Relaxed structures: Pm-3m LaMg(100) on P42/mnm TiO2(100)

5 cells of LaMg(100) on 6 of TiO2(100), with [02-1] along [001]; the film is strained by +3.5% and +0.1% in the plane and −2.9% along its normal. The learned potential PET-MAD placed the film on the substrate, for up to three pairs of terminations. DFT then relaxed up to 6 Å on each side of the interface, with the rest of the substrate held and the rest of the film rigid, and the same atoms of each slab alone.

The interface (15 La, 15 Mg, 96 O and 48 Ti atoms), relaxed in r2SCAN+rVV10:
174
Lattice="8.8722 0 0 0 9.175 0 0 0 43.2" pbc="T T F"
O 2.956 1.715 6.869
O 5.913 1.715 6.869
O 8.87 1.715 6.869
O 2.956 6.302 6.869
O 5.913 6.302 6.869
O 8.87 6.302 6.869
Ti 1.475 2.211 7.844
Ti 4.433 2.211 7.844
Ti 7.39 2.211 7.844
Ti 1.475 6.798 7.844
Ti 4.433 6.798 7.844
Ti 7.39 6.798 7.844
O 0.003 3.413 8.626
O 2.96 3.413 8.626
O 5.918 3.413 8.626
O 0.003 8 8.626
O 2.96 8 8.626
O 5.918 8 8.626
O 1.48 1.005 9.212
O 4.437 1.005 9.212
O 7.394 1.005 9.212
O 1.48 5.592 9.212
O 4.437 5.592 9.212
O 7.394 5.592 9.212
Ti 2.948 4.555 10.086
Ti 5.905 4.555 10.086
Ti 8.863 4.555 10.086
Ti 2.948 9.142 10.086
Ti 5.905 9.142 10.086
Ti 8.863 9.142 10.086
O 1.478 3.74 10.981
O 4.436 3.74 10.981
O 7.393 3.74 10.981
O 1.478 8.327 10.981
O 4.436 8.327 10.981
O 7.393 8.327 10.981
O 0.001 1.45 11.495
O 2.958 1.45 11.495
O 5.915 1.45 11.495
O 0.001 6.037 11.495
O 2.958 6.037 11.495
O 5.915 6.037 11.495
Ti 1.479 2.294 12.399
Ti 4.436 2.294 12.399
Ti 7.394 2.294 12.399
Ti 1.479 6.881 12.399
Ti 4.436 6.881 12.399
Ti 7.394 6.881 12.399
O 0 3.192 13.297
O 2.957 3.192 13.297
O 5.915 3.192 13.297
O 0 7.779 13.297
O 2.957 7.779 13.297
O 5.915 7.779 13.297
O 1.479 0.898 13.795
O 4.436 0.898 13.795
O 7.394 0.898 13.795
O 1.479 5.485 13.795
O 4.436 5.485 13.795
O 7.394 5.485 13.795
Ti 0 0 14.693
Ti 2.957 0 14.693
Ti 5.915 0 14.693
Ti 0 4.588 14.693
Ti 2.957 4.588 14.693
Ti 5.915 4.588 14.693
O 1.479 3.689 15.591
O 4.436 3.689 15.591
O 7.394 3.689 15.591
O 1.479 8.277 15.591
O 4.436 8.277 15.591
O 7.394 8.277 15.591
O 0 1.396 16.089
O 2.957 1.396 16.089
O 5.915 1.396 16.089
O 0 5.983 16.089
O 2.957 5.983 16.089
O 5.915 5.983 16.089
Ti 1.479 2.294 16.987
Ti 4.436 2.294 16.987
Ti 7.394 2.294 16.987
Ti 1.479 6.881 16.987
Ti 4.436 6.881 16.987
Ti 7.394 6.881 16.987
O 0 3.192 17.885
O 2.957 3.192 17.885
O 5.915 3.192 17.885
O 0 7.779 17.885
O 2.957 7.779 17.885
O 5.915 7.779 17.885
O 1.479 0.898 18.382
O 4.436 0.898 18.382
O 7.394 0.898 18.382
O 1.479 5.485 18.382
O 4.436 5.485 18.382
O 7.394 5.485 18.382
Ti 0 0 19.28
Ti 2.957 0 19.28
Ti 5.915 0 19.28
Ti 0 4.588 19.28
Ti 2.957 4.588 19.28
Ti 5.915 4.588 19.28
O 1.483 3.69 20.187
O 4.436 3.674 20.192
O 7.387 3.671 20.187
O 4.438 8.249 20.226
O 1.481 8.259 20.206
O 7.39 8.262 20.219
O 2.971 1.357 20.726
O 8.871 1.359 20.722
O 5.899 1.352 20.75
O 2.979 5.928 20.78
O 5.914 5.924 20.799
O 8.857 5.945 20.758
Ti 1.521 2.32 21.532
Ti 7.395 2.265 21.493
Ti 1.473 6.905 21.523
Ti 4.415 2.332 21.557
Ti 4.433 6.904 21.576
Ti 7.392 6.911 21.555
O 8.859 3.29 22.441
O 2.975 3.317 22.521
O 5.895 3.292 22.501
O 2.936 7.843 22.547
O 0.014 7.875 22.562
O 5.916 7.877 22.561
O 1.449 1.137 23.072
O 7.317 1.148 23.135
O 1.496 5.671 23.122
O 4.374 1.117 23.178
O 7.457 5.725 23.209
O 4.481 5.76 23.356
Ti 2.872 0.021 23.732
Ti 0.01 4.52 23.72
Ti 6.031 4.572 23.742
Ti 5.884 0.016 23.783
Ti 8.825 0.046 23.763
Ti 2.908 4.67 23.771
O 7.552 3.843 24.907
O 1.531 3.943 24.912
O 7.247 8.701 25.041
O 4.275 8.624 25.065
O 1.374 8.864 25.106
O 4.872 4.223 25.275
La 4.658 6.508 26.095
La 6.329 2.775 26.494
La 8.601 7.975 26.721
La 2.84 0.645 26.854
La 1.12 4.256 27.069
Mg 7.151 5.354 28.693
Mg 0.124 1.542 28.756
Mg 2.291 7.071 28.758
Mg 5.663 8.907 28.788
Mg 3.898 3.649 28.856
La 2.929 0.772 30.58
La 6.471 2.553 30.619
La 1.087 4.394 30.593
La 8.345 8.003 30.637
La 4.724 6.265 30.74
Mg 0.279 1.646 32.558
Mg 3.828 3.481 32.558
Mg 7.377 5.316 32.558
Mg 2.053 7.151 32.558
Mg 5.602 8.986 32.558
La 2.941 0.727 34.483
La 6.49 2.562 34.483
La 1.167 4.397 34.483
La 4.716 6.232 34.483
La 8.264 8.067 34.483
Mg 0.284 1.641 36.393
Mg 3.833 3.476 36.393
Mg 7.382 5.311 36.393
Mg 2.059 7.146 36.393
Mg 5.608 8.981 36.393

The strained slab of Pm-3m LaMg(100) alone (15 La and 15 Mg atoms), relaxed in r2SCAN+rVV10:
30
Lattice="8.8722 0 0 0 9.175 0 0 0 22.4" pbc="T T F"
La 2.947 0.797 6.456
La 6.496 2.632 6.456
La 1.172 4.467 6.456
La 4.721 6.302 6.456
La 8.27 8.137 6.456
Mg 0.286 1.714 8.254
Mg 3.834 3.549 8.254
Mg 7.383 5.384 8.254
Mg 2.06 7.219 8.254
Mg 5.609 9.054 8.254
La 2.948 0.797 10.11
La 6.497 2.632 10.11
La 1.173 4.467 10.11
La 4.722 6.302 10.11
La 8.271 8.137 10.11
Mg 0.285 1.715 12.048
Mg 3.834 3.55 12.048
Mg 7.383 5.385 12.048
Mg 2.06 7.22 12.048
Mg 5.609 9.055 12.048
La 2.948 0.796 13.973
La 6.497 2.631 13.973
La 1.173 4.466 13.973
La 4.722 6.301 13.973
La 8.271 8.136 13.973
Mg 0.291 1.71 15.883
Mg 3.84 3.545 15.883
Mg 7.389 5.38 15.883
Mg 2.066 7.215 15.883
Mg 5.614 9.05 15.883

The interface (15 La, 15 Mg, 96 O and 48 Ti atoms), relaxed in r2SCAN+rVV10:
174
Lattice="8.8722 0 0 0 9.175 0 0 0 40.96" pbc="T T F"
O 2.956 1.715 6.573
O 5.913 1.715 6.573
O 8.87 1.715 6.573
O 2.956 6.302 6.573
O 5.913 6.302 6.573
O 8.87 6.302 6.573
Ti 1.475 2.211 7.548
Ti 4.433 2.211 7.548
Ti 7.39 2.211 7.548
Ti 1.475 6.798 7.548
Ti 4.433 6.798 7.548
Ti 7.39 6.798 7.548
O 0.003 3.413 8.329
O 2.96 3.413 8.329
O 5.918 3.413 8.329
O 0.003 8 8.329
O 2.96 8 8.329
O 5.918 8 8.329
O 1.48 1.005 8.916
O 4.437 1.005 8.916
O 7.394 1.005 8.916
O 1.48 5.592 8.916
O 4.437 5.592 8.916
O 7.394 5.592 8.916
Ti 2.948 4.555 9.79
Ti 5.905 4.555 9.79
Ti 8.863 4.555 9.79
Ti 2.948 9.142 9.79
Ti 5.905 9.142 9.79
Ti 8.863 9.142 9.79
O 1.478 3.74 10.684
O 4.436 3.74 10.684
O 7.393 3.74 10.684
O 1.478 8.327 10.684
O 4.436 8.327 10.684
O 7.393 8.327 10.684
O 0.001 1.45 11.198
O 2.958 1.45 11.198
O 5.915 1.45 11.198
O 0.001 6.037 11.198
O 2.958 6.037 11.198
O 5.915 6.037 11.198
Ti 1.479 2.294 12.103
Ti 4.436 2.294 12.103
Ti 7.394 2.294 12.103
Ti 1.479 6.881 12.103
Ti 4.436 6.881 12.103
Ti 7.394 6.881 12.103
O 0 3.192 13.001
O 2.957 3.192 13.001
O 5.915 3.192 13.001
O 0 7.779 13.001
O 2.957 7.779 13.001
O 5.915 7.779 13.001
O 1.479 0.898 13.499
O 4.436 0.898 13.499
O 7.394 0.898 13.499
O 1.479 5.485 13.499
O 4.436 5.485 13.499
O 7.394 5.485 13.499
Ti 0 0 14.397
Ti 2.957 0 14.397
Ti 5.915 0 14.397
Ti 0 4.588 14.397
Ti 2.957 4.588 14.397
Ti 5.915 4.588 14.397
O 1.479 3.689 15.295
O 4.436 3.689 15.295
O 7.394 3.689 15.295
O 1.479 8.277 15.295
O 4.436 8.277 15.295
O 7.394 8.277 15.295
O 0 1.396 15.792
O 2.957 1.396 15.792
O 5.915 1.396 15.792
O 0 5.983 15.792
O 2.957 5.983 15.792
O 5.915 5.983 15.792
Ti 1.479 2.294 16.69
Ti 4.436 2.294 16.69
Ti 7.394 2.294 16.69
Ti 1.479 6.881 16.69
Ti 4.436 6.881 16.69
Ti 7.394 6.881 16.69
O 0 3.192 17.588
O 2.957 3.192 17.588
O 5.915 3.192 17.588
O 0 7.779 17.588
O 2.957 7.779 17.588
O 5.915 7.779 17.588
O 1.479 0.898 18.086
O 4.436 0.898 18.086
O 7.394 0.898 18.086
O 1.479 5.485 18.086
O 4.436 5.485 18.086
O 7.394 5.485 18.086
Ti 0 0 18.984
Ti 2.957 0 18.984
Ti 5.915 0 18.984
Ti 0 4.588 18.984
Ti 2.957 4.588 18.984
Ti 5.915 4.588 18.984
O 4.451 3.623 19.87
O 7.375 3.628 19.866
O 1.483 3.656 19.912
O 1.475 8.25 19.897
O 4.456 8.268 19.883
O 7.377 8.263 19.876
O 0.034 5.901 20.432
O 2.919 5.905 20.441
O 0.034 1.309 20.494
O 2.936 1.312 20.484
O 5.916 1.304 20.502
O 5.91 5.825 20.622
Ti 4.386 2.236 21.16
Ti 7.463 2.24 21.189
Ti 7.585 6.968 21.22
Ti 4.235 6.981 21.25
Ti 1.475 2.447 21.405
Ti 1.486 6.951 21.351
O 3.114 3.281 22.142
O 8.727 3.315 22.136
O 5.92 3.329 22.195
O 5.933 7.652 22.284
O 2.952 7.998 22.266
O 8.832 8.001 22.264
Ti 5.904 5.138 22.431
O 7.629 5.74 22.913
O 4.171 5.75 22.905
O 1.52 1.234 23.012
O 4.553 1.171 23.035
O 7.288 1.175 22.971
O 1.486 5.74 23.005
Ti 0.05 0.131 23.548
Ti 2.831 4.422 23.534
Ti 5.889 9 23.497
Ti 3.015 0.059 23.631
Ti 0.108 4.46 23.573
Mg 5.945 2.597 24.027
O 4.444 3.85 24.723
Mg 7.387 6.66 24.698
O 4.462 8.283 24.659
O 1.393 8.391 24.711
O 7.395 8.611 24.723
O 7.616 3.565 24.777
Mg 4.537 6.231 24.803
O 1.544 4.152 25.022
Mg 0.245 2.934 25.909
Mg 1.731 0.491 26.195
La 1.381 6.428 26.224
La 3.361 3.099 26.604
La 6.475 4.467 26.759
La 7.577 0.413 26.904
La 4.634 8.396 27.064
Mg 0.237 3.642 28.836
Mg 3.764 5.497 28.917
Mg 7.4 7.031 28.901
Mg 5.494 1.898 29.036
Mg 1.888 9.002 28.962
La 8.185 0.835 30.887
La 2.862 2.67 30.887
La 6.411 4.505 30.887
La 1.088 6.34 30.887
La 4.637 8.175 30.887
Mg 5.529 1.753 32.75
Mg 0.206 3.588 32.75
Mg 3.755 5.423 32.75
Mg 7.303 7.258 32.75
Mg 1.98 9.093 32.75
La 8.192 0.831 34.531
La 2.868 2.667 34.531
La 6.417 4.502 34.531
La 1.094 6.336 34.531
La 4.643 8.171 34.531

The strained slab of Pm-3m LaMg(100) alone (15 La and 15 Mg atoms), relaxed in r2SCAN+rVV10:
30
Lattice="8.8722 0 0 0 9.175 0 0 0 22.4" pbc="T T F"
Mg 5.429 1.878 6.347
Mg 7.207 7.312 6.346
Mg 1.837 9.165 6.343
Mg 0.07 3.67 6.352
Mg 3.645 5.475 6.35
La 8.069 0.909 8.347
La 2.744 2.738 8.341
La 0.981 6.412 8.347
La 4.527 8.261 8.329
La 6.301 4.593 8.354
Mg 5.41 1.829 10.316
Mg 0.089 3.663 10.32
Mg 3.637 5.502 10.316
Mg 7.185 7.339 10.318
Mg 1.864 9.168 10.315
La 8.073 0.913 12.243
La 2.749 2.748 12.243
La 6.298 4.583 12.243
La 0.975 6.418 12.243
La 4.524 8.253 12.243
Mg 5.416 1.83 14.106
Mg 0.093 3.665 14.106
Mg 3.642 5.5 14.106
Mg 7.191 7.335 14.106
Mg 1.867 9.17 14.106
La 8.079 0.909 15.888
La 2.756 2.744 15.888
La 6.304 4.579 15.888
La 0.981 6.414 15.888
La 4.53 8.249 15.888
